Relaxed surfaces of ThSn2N (P4/nmm)

Miller indices refer to the conventional cell with roughly a = 4.2 Å, c = 10.7 Å. A slab's termination, or an adsorbate's site, needn't be the most stable one. Unless it was free, the lattice is the bulk crystal's, which may come from another functional.

A (001) slab (2 N, 4 Sn and 2 Th atoms), relaxed in r2SCAN with the first 2 atoms held:
8
Lattice="4.2294 0 0 0 4.2294 0 0 0 23.9712" pbc="T T F"
Sn 1.057 1.057 10.7
Sn 3.172 3.172 11.689
Sn 1.057 1.057 7.81
Sn 3.172 3.172 8.697
Th 1.057 1.057 13.914
N 3.172 1.057 15.114
N 1.057 3.172 15.114
Th 3.172 3.172 16.063

A (001) slab (4 N, 8 Sn and 4 Th atoms), relaxed in r2SCAN with the first 8 atoms held:
16
Lattice="4.2294 0 0 0 8.4588 0 0 0 26.2738" pbc="T T F"
Th 1.057 3.172 13.003
Th 1.057 7.401 13.003
N 1.057 1.057 14.088
N 3.172 3.172 14.088
N 1.057 5.287 14.088
N 3.172 7.401 14.088
Th 3.172 1.057 15.172
Th 3.172 5.287 15.172
Sn 3.172 1.057 7.949
Sn 1.057 3.037 9.417
Sn 1.057 7.536 9.417
Sn 3.172 5.287 10.389
Sn 3.172 1.057 10.862
Sn 1.057 3.791 17.571
Sn 1.057 6.783 17.571
Sn 3.172 5.287 19.144

A (103) slab (8 N, 16 Sn and 8 Th atoms), relaxed in r2SCAN:
32
Lattice="4.2294 0 0 0 16.5678 0 0 0 25.1388" pbc="T T F"
Sn 3.172 7.839 7.82
Sn 1.057 5.395 8.161
Sn 1.057 9.842 8.205
N 3.172 15.521 8.187
Th 3.172 13.26 8.555
Sn 3.172 3.135 8.797
Th 1.057 16.183 8.879
N 1.057 13.94 9.282
Sn 1.057 7.423 10.314
N 3.172 12.535 10.697
Sn 1.057 2.171 11.029
Sn 3.172 4.815 11.111
Th 3.172 10.178 11.074
Th 1.057 13.181 11.576
Sn 3.172 16.289 11.8
N 1.057 10.904 11.938
N 3.172 9.276 13.2
Sn 1.057 3.891 13.339
Th 3.172 6.999 13.563
Sn 1.057 15.365 14.027
Sn 3.172 1.44 14.11
Th 1.057 10.002 14.065
N 1.057 7.645 14.442
Sn 3.172 12.756 14.825
N 3.172 6.24 15.857
Sn 1.057 0.477 16.342
Th 3.172 3.997 16.26
Th 1.057 6.919 16.584
Sn 3.172 10.337 16.934
N 1.057 4.659 16.951
Sn 3.172 14.785 16.978
Sn 1.057 12.341 17.319

A (102) slab (8 N, 16 Sn and 8 Th atoms), relaxed in r2SCAN:
32
Lattice="4.2294 0 0 0 13.6034 0 0 0 28.3954" pbc="T T F"
Sn 1.057 2.801 7.684
Sn 3.172 0.768 8.591
N 3.172 10.223 8.717
Th 1.057 10.998 9.251
Sn 1.057 5.164 9.41
Th 3.172 8.067 9.524
N 1.057 8.911 10.155
Sn 3.172 3.192 10.265
Sn 1.057 0.221 10.967
N 3.172 7.698 11.804
Sn 3.172 11.648 12.187
Th 1.057 8.525 12.501
Th 3.172 5.494 12.696
Sn 1.057 2.435 12.775
N 1.057 6.361 13.391
Sn 3.172 0.389 13.802
Sn 1.057 11.039 14.593
N 3.172 5.066 15.004
Sn 3.172 8.993 15.62
Th 1.057 5.933 15.7
Th 3.172 2.903 15.895
Sn 1.057 13.384 16.208
N 1.057 3.73 16.591
Sn 3.172 11.206 17.429
Sn 1.057 8.235 18.13
N 3.172 2.516 18.24
Th 1.057 3.361 18.872
Sn 3.172 6.264 18.985
Th 3.172 0.43 19.144
N 1.057 1.205 19.678
Sn 1.057 10.659 19.804
Sn 3.172 8.627 20.712
